Relaxed structures from a DFT study of PH3 adsorbed on bare amorphous InGaZnO4

They can include metastable forms and reference structures, such as a clean host or a free molecule. Learned potentials proposed many of the starting structures, and made any amorphous part.

A slab (Ga12H9In12O51PZn12), relaxed in r2SCAN+rVV10 with the first 49 atoms held:
97
Lattice="10.829 0 0 0.3179 10.7511 0 0 0 28" pbc="T T F"
H 6.159 1.301 5.038
H 9.985 6.903 5
O 6.706 1.677 5.732
H 1.831 8.44 5.737
O 10.09 6.826 5.95
H 6.772 5.285 6.134
O 8.868 9.608 6.05
O 2.513 8.651 6.381
H 3.297 10.146 6.561
Zn 3.717 7.121 6.902
Zn 6.086 3.032 7.03
O 6.423 4.947 6.963
O 2.601 5.678 7.016
In 7.698 0.346 7.124
Zn 0.766 6.134 7.088
Ga 9.493 8.29 7.071
O 3.888 10.652 7.162
O 5.386 7.717 7.442
O 4.489 2.702 8.114
O 0.259 7.92 8.051
O 1.716 3.176 8.243
Zn 1.709 9.127 8.236
Ga 4.83 9.322 8.173
O 7.258 2.042 8.269
In 2.622 1.39 8.402
H 9.552 5.044 8.396
O 10.501 5.272 8.447
O 8.415 7.617 8.45
O 6.345 10.305 8.376
In 3.377 4.463 8.578
In 6.727 6.307 8.645
O 9.246 10.389 8.787
O 0.994 0.127 8.881
O 3.435 8.629 9.243
In 5.629 1.426 9.6
O 8.09 4.944 9.619
O 4.987 5.459 9.582
Ga 10.218 0.599 9.681
O 9.913 2.411 9.734
Zn 8.079 2.971 9.749
In 10.23 7.105 9.838
In 7.68 9.351 9.783
In 0.573 3.853 9.89
O 3.678 0.929 10.12
O 2.184 5.177 10.183
Zn 4.381 7.154 10.381
O 6.287 7.765 10.385
O 6.467 2.804 10.964
Zn 2.419 8.977 10.968
O 6.559 0.068 10.997
O 0.608 8.416 10.991
O 10.432 5.525 11.19
O 8.829 8.297 11.183
Zn 5.689 4.551 11.288
O 1.502 2.464 11.437
Ga 8.699 4.993 11.421
O 9.987 0.289 11.52
Ga 2.935 1.269 11.799
O 3.239 7.313 11.919
Ga 7.119 7.497 12.108
Ga 10.205 9.261 12.083
In 2.371 5.391 12.226
O 7.149 5.648 12.156
O 9.036 3.421 12.316
O 2.883 10.259 12.29
In 10.648 2.003 12.645
O 4.259 4.564 12.604
In 6.437 1.185 12.669
O 4.372 1.68 12.893
O 5.806 8.368 13.257
Zn 3.912 8.485 13.347
O 8.362 7.778 13.541
Ga 4.709 3.281 13.848
O 1.229 4.736 13.833
O 6.551 2.904 13.939
O 10.692 9.588 13.855
O 1.367 1.489 14.042
Ga 8.293 3.387 14.042
Zn 1.882 10.397 13.995
O 7.531 10.636 14.17
O 9.379 1.929 14.378
Ga 7.09 8.903 14.484
O 2.532 8.724 14.664
Zn 9.061 0.101 14.784
Zn 0.829 8.039 14.754
O 8.864 4.951 14.869
Ga 8.625 6.816 15.095
In 1.965 3.084 15.213
Ga 10.762 5.038 15.185
O 3.916 3.321 15.438
O 10.474 6.852 15.502
O 7.547 7.979 16.009
O 0.509 3.845 16.372
P 9.38 10.163 17.067
H 9.899 8.912 17.437
H 8.131 10.124 17.703
H 9.771 0.247 17.956

A slab (Ga12H9In12O51PZn12), relaxed in r2SCAN+rVV10 with the first 49 atoms held:
97
Lattice="10.829 0 0 0.3179 10.7511 0 0 0 28" pbc="T T F"
H 6.159 1.301 5.038
H 9.985 6.903 5
O 6.706 1.677 5.732
H 1.831 8.44 5.737
O 10.09 6.826 5.95
H 6.772 5.285 6.134
O 8.868 9.608 6.05
O 2.513 8.651 6.381
H 3.297 10.146 6.561
Zn 3.717 7.121 6.902
Zn 6.086 3.032 7.03
O 6.423 4.947 6.963
O 2.601 5.678 7.016
In 7.698 0.346 7.124
Zn 0.766 6.134 7.088
Ga 9.493 8.29 7.071
O 3.888 10.652 7.162
O 5.386 7.717 7.442
O 4.489 2.702 8.114
O 0.259 7.92 8.051
O 1.716 3.176 8.243
Zn 1.709 9.127 8.236
Ga 4.83 9.322 8.173
O 7.258 2.042 8.269
In 2.622 1.39 8.402
H 9.552 5.044 8.396
O 10.501 5.272 8.447
O 8.415 7.617 8.45
O 6.345 10.305 8.376
In 3.377 4.463 8.578
In 6.727 6.307 8.645
O 9.246 10.389 8.787
O 0.994 0.127 8.881
O 3.435 8.629 9.243
In 5.629 1.426 9.6
O 8.09 4.944 9.619
O 4.987 5.459 9.582
Ga 10.218 0.599 9.681
O 9.913 2.411 9.734
Zn 8.079 2.971 9.749
In 10.23 7.105 9.838
In 7.68 9.351 9.783
In 0.573 3.853 9.89
O 3.678 0.929 10.12
O 2.184 5.177 10.183
Zn 4.381 7.154 10.381
O 6.287 7.765 10.385
O 6.467 2.804 10.964
Zn 2.419 8.977 10.968
O 6.559 0.068 10.997
O 0.609 8.416 10.991
O 10.432 5.525 11.19
O 8.829 8.297 11.183
Zn 5.689 4.551 11.288
O 1.502 2.464 11.437
Ga 8.699 4.993 11.421
O 9.988 0.289 11.52
Ga 2.935 1.269 11.799
O 3.239 7.314 11.919
Ga 7.12 7.497 12.108
Ga 10.206 9.261 12.083
In 2.371 5.391 12.226
O 7.149 5.648 12.156
O 9.036 3.421 12.315
O 2.884 10.259 12.29
In 10.648 2.003 12.644
O 4.259 4.564 12.604
In 6.437 1.185 12.669
O 4.372 1.68 12.893
O 5.807 8.368 13.257
Zn 3.913 8.485 13.347
O 8.362 7.778 13.541
Ga 4.709 3.281 13.848
O 1.229 4.736 13.833
O 6.551 2.904 13.939
O 10.692 9.588 13.855
O 1.367 1.489 14.041
Ga 8.293 3.387 14.041
Zn 1.883 10.397 13.995
O 7.532 10.636 14.169
O 9.379 1.929 14.378
Ga 7.091 8.903 14.485
O 2.532 8.724 14.664
Zn 9.062 0.101 14.783
Zn 0.83 8.039 14.754
O 8.865 4.951 14.868
Ga 8.626 6.816 15.094
In 1.966 3.084 15.213
Ga 10.763 5.038 15.185
O 3.916 3.322 15.438
O 10.475 6.852 15.502
O 7.549 7.979 16.009
O 0.509 3.844 16.372
P 9.385 10.158 17.064
H 9.903 8.905 17.428
H 8.139 10.12 17.707
H 9.783 0.238 17.951

A slab (Ga12H9In12O51PZn12), relaxed in r2SCAN+rVV10 with the first 49 atoms held:
97
Lattice="10.829 0 0 0.3179 10.7511 0 0 0 28" pbc="T T F"
H 6.159 1.301 5.038
H 9.985 6.903 5
O 6.706 1.677 5.732
H 1.831 8.44 5.737
O 10.09 6.826 5.95
H 6.772 5.285 6.134
O 8.868 9.608 6.05
O 2.513 8.651 6.381
H 3.297 10.146 6.561
Zn 3.717 7.121 6.902
Zn 6.086 3.032 7.03
O 6.423 4.947 6.963
O 2.601 5.678 7.016
In 7.698 0.346 7.124
Zn 0.766 6.134 7.088
Ga 9.493 8.29 7.071
O 3.888 10.652 7.162
O 5.386 7.717 7.442
O 4.489 2.702 8.114
O 0.259 7.92 8.051
O 1.716 3.176 8.243
Zn 1.709 9.127 8.236
Ga 4.83 9.322 8.173
O 7.258 2.042 8.269
In 2.622 1.39 8.402
H 9.552 5.044 8.396
O 10.501 5.272 8.447
O 8.415 7.617 8.45
O 6.345 10.305 8.376
In 3.377 4.463 8.578
In 6.727 6.307 8.645
O 9.246 10.389 8.787
O 0.994 0.127 8.881
O 3.435 8.629 9.243
In 5.629 1.426 9.6
O 8.09 4.944 9.619
O 4.987 5.459 9.582
Ga 10.218 0.599 9.681
O 9.913 2.411 9.734
Zn 8.079 2.971 9.749
In 10.23 7.105 9.838
In 7.68 9.351 9.783
In 0.573 3.853 9.89
O 3.678 0.929 10.12
O 2.184 5.177 10.183
Zn 4.381 7.154 10.381
O 6.287 7.765 10.385
O 6.467 2.804 10.964
Zn 2.419 8.977 10.968
O 6.559 0.068 10.997
O 0.608 8.416 10.992
O 10.432 5.525 11.19
O 8.829 8.297 11.183
Zn 5.689 4.551 11.288
O 1.502 2.464 11.437
Ga 8.699 4.993 11.421
O 9.987 0.288 11.52
Ga 2.935 1.269 11.799
O 3.239 7.314 11.919
Ga 7.119 7.497 12.108
Ga 10.205 9.261 12.083
In 2.371 5.392 12.226
O 7.148 5.649 12.156
O 9.036 3.421 12.315
O 2.883 10.259 12.29
In 10.648 2.003 12.644
O 4.258 4.564 12.603
In 6.436 1.186 12.669
O 4.372 1.681 12.893
O 5.806 8.368 13.257
Zn 3.912 8.485 13.347
O 8.361 7.779 13.541
Ga 4.709 3.281 13.848
O 1.229 4.737 13.833
O 6.55 2.904 13.939
O 10.691 9.588 13.856
O 1.366 1.49 14.042
Ga 8.293 3.388 14.041
Zn 1.882 10.397 13.995
O 7.53 10.636 14.169
O 9.378 1.93 14.378
Ga 7.09 8.904 14.484
O 2.532 8.724 14.664
Zn 9.06 0.101 14.783
Zn 0.829 8.04 14.755
O 8.864 4.952 14.868
Ga 8.625 6.816 15.095
In 1.965 3.084 15.213
Ga 10.762 5.039 15.185
O 3.916 3.322 15.438
O 10.473 6.852 15.503
O 7.546 7.979 16.009
O 0.508 3.845 16.372
P 9.367 10.168 17.067
H 9.882 8.918 17.445
H 8.114 10.133 17.695
H 9.754 0.255 17.956

A slab (Ga12H9In12O51PZn12), relaxed in r2SCAN+rVV10 with the first 49 atoms held:
97
Lattice="10.829 0 0 0.3179 10.7511 0 0 0 28" pbc="T T F"
H 6.159 1.301 5.038
H 9.985 6.903 5
O 6.706 1.677 5.732
H 1.831 8.44 5.737
O 10.09 6.826 5.95
H 6.772 5.285 6.134
O 8.868 9.608 6.05
O 2.513 8.651 6.381
H 3.297 10.146 6.561
Zn 3.717 7.121 6.902
Zn 6.086 3.032 7.03
O 6.423 4.947 6.963
O 2.601 5.678 7.016
In 7.698 0.346 7.124
Zn 0.766 6.134 7.088
Ga 9.493 8.29 7.071
O 3.888 10.652 7.162
O 5.386 7.717 7.442
O 4.489 2.702 8.114
O 0.259 7.92 8.051
O 1.716 3.176 8.243
Zn 1.709 9.127 8.236
Ga 4.83 9.322 8.173
O 7.258 2.042 8.269
In 2.622 1.39 8.402
H 9.552 5.044 8.396
O 10.501 5.272 8.447
O 8.415 7.617 8.45
O 6.345 10.305 8.376
In 3.377 4.463 8.578
In 6.727 6.307 8.645
O 9.246 10.389 8.787
O 0.994 0.127 8.881
O 3.435 8.629 9.243
In 5.629 1.426 9.6
O 8.09 4.944 9.619
O 4.987 5.459 9.582
Ga 10.218 0.599 9.681
O 9.913 2.411 9.734
Zn 8.079 2.971 9.749
In 10.23 7.105 9.838
In 7.68 9.351 9.783
In 0.573 3.853 9.89
O 3.678 0.929 10.12
O 2.184 5.177 10.183
Zn 4.381 7.154 10.381
O 6.287 7.765 10.385
O 6.467 2.804 10.964
Zn 2.419 8.977 10.968
O 6.561 0.066 11.004
O 0.611 8.414 10.988
O 10.433 5.527 11.191
O 8.832 8.294 11.18
Zn 5.691 4.551 11.289
O 1.505 2.468 11.428
Ga 8.696 5.004 11.418
O 9.99 0.288 11.526
Ga 2.929 1.266 11.796
O 3.234 7.312 11.917
Ga 7.114 7.51 12.116
Ga 10.209 9.254 12.077
In 2.366 5.391 12.227
O 7.147 5.658 12.158
O 9.024 3.422 12.293
O 2.871 10.261 12.289
In 10.653 2.029 12.632
O 4.256 4.564 12.6
In 6.411 1.172 12.678
O 4.358 1.678 12.896
O 5.789 8.384 13.248
Zn 3.897 8.476 13.353
O 8.35 7.808 13.548
Ga 4.697 3.283 13.848
O 1.217 4.723 13.823
O 6.538 2.895 13.933
O 10.677 9.579 13.861
O 1.355 1.49 14.037
Ga 8.276 3.394 14.018
Zn 1.88 10.4 13.999
O 7.492 10.629 14.218
O 9.376 1.948 14.36
Ga 7.05 8.885 14.516
Zn 9.045 0.107 14.615
O 2.514 8.726 14.662
O 8.852 4.95 14.838
Zn 0.821 8.036 14.795
Ga 8.597 6.805 15.09
In 1.953 3.08 15.223
Ga 10.745 5.034 15.172
O 3.902 3.323 15.434
O 10.448 6.845 15.489
O 7.455 7.894 16
O 0.477 3.831 16.356
H 10.444 0.058 16.47
H 9.115 9.49 16.719
H 8.544 0.822 16.864
P 9.718 10.582 17.418
